Relaxed crystal structures

LiZrGe (P-62m), relaxed in r2SCAN:
{"group": "P-62m", "cell": {"a": 6.69, "c": 4.019}, "sites": [["Zr", "3f", 0.4185, 0, 0], ["Li", "3g", 0.7636, 0, 0.5], ["Ge", "1a", 0, 0, 0], ["Ge", "2d", "1/3", "2/3", 0.5]]}

Li3Sc3AlGe2 (P-62m), relaxed in r2SCAN:
{"group": "P-62m", "cell": {"a": 6.846, "c": 4.007}, "sites": [["Sc", "3f", 0.4422, 0, 0], ["Li", "3g", 0.7501, 0, 0.5], ["Al", "1a", 0, 0, 0], ["Ge", "2d", "1/3", "2/3", 0.5]]}

Li3Sc3Ge2As (P-62m), relaxed in r2SCAN:
{"group": "P-62m", "cell": {"a": 6.74, "c": 3.998}, "sites": [["Sc", "3f", 0.42, 0, 0], ["Li", "3g", 0.7646, 0, 0.5], ["As", "1a", 0, 0, 0], ["Ge", "2d", "1/3", "2/3", 0.5]]}

Li3Sc3Ge2As (P-62m), relaxed in PBEsol:
{"group": "P-62m", "cell": {"a": 6.647, "c": 3.988}, "sites": [["Sc", "3f", 0.4242, 0, 0], ["Li", "3g", 0.7661, 0, 0.5], ["As", "1a", 0, 0, 0], ["Ge", "2d", "1/3", "2/3", 0.5]]}

Sc3CoAl3Ge2 (P-62m), relaxed in r2SCAN:
{"group": "P-62m", "cell": {"a": 6.627, "c": 3.97}, "sites": [["Sc", "3f", 0.4016, 0, 0], ["Al", "3g", 0.7681, 0, 0.5], ["Co", "1a", 0, 0, 0], ["Ge", "2d", "1/3", "2/3", 0.5]]}

Sc3BeAl3Ge2 (P-62m), relaxed in r2SCAN:
{"group": "P-62m", "cell": {"a": 6.742, "c": 3.853}, "sites": [["Sc", "3f", 0.3931, 0, 0], ["Al", "3g", 0.7636, 0, 0.5], ["Be", "1a", 0, 0, 0], ["Ge", "2d", "1/3", "2/3", 0.5]]}

Zr3FeAl3Ge2 (P-62m), relaxed in r2SCAN:
{"group": "P-62m", "cell": {"a": 6.686, "c": 3.955}, "sites": [["Zr", "3f", 0.3967, 0, 0], ["Al", "3g", 0.7688, 0, 0.5], ["Fe", "1a", 0, 0, 0], ["Ge", "2d", "1/3", "2/3", 0.5]]}

Sc3Al3Ge2Si (P-62m), relaxed in PBEsol:
{"group": "P-62m", "cell": {"a": 6.808, "c": 3.853}, "sites": [["Sc", "3f", 0.3884, 0, 0], ["Al", "3g", 0.7445, 0, 0.5], ["Si", "1a", 0, 0, 0], ["Ge", "2d", "1/3", "2/3", 0.5]]}

LiSc3Al3Ge2 (P-62m), relaxed in PBEsol:
{"group": "P-62m", "cell": {"a": 6.718, "c": 3.952}, "sites": [["Sc", "3f", 0.4091, 0, 0], ["Al", "3g", 0.7562, 0, 0.5], ["Li", "1a", 0, 0, 0], ["Ge", "2d", "1/3", "2/3", 0.5]]}

Sc3MoAl3Ge2 (P-62m), relaxed in PBEsol:
{"group": "P-62m", "cell": {"a": 6.695, "c": 4.09}, "sites": [["Sc", "3f", 0.4312, 0, 0], ["Al", "3g", 0.7573, 0, 0.5], ["Mo", "1a", 0, 0, 0], ["Ge", "2d", "1/3", "2/3", 0.5]]}

Sc3TcAl3Ge2 (P-62m), relaxed in r2SCAN:
{"group": "P-62m", "cell": {"a": 6.661, "c": 4.123}, "sites": [["Sc", "3f", 0.426, 0, 0], ["Al", "3g", 0.7658, 0, 0.5], ["Tc", "1a", 0, 0, 0], ["Ge", "2d", "1/3", "2/3", 0.5]]}
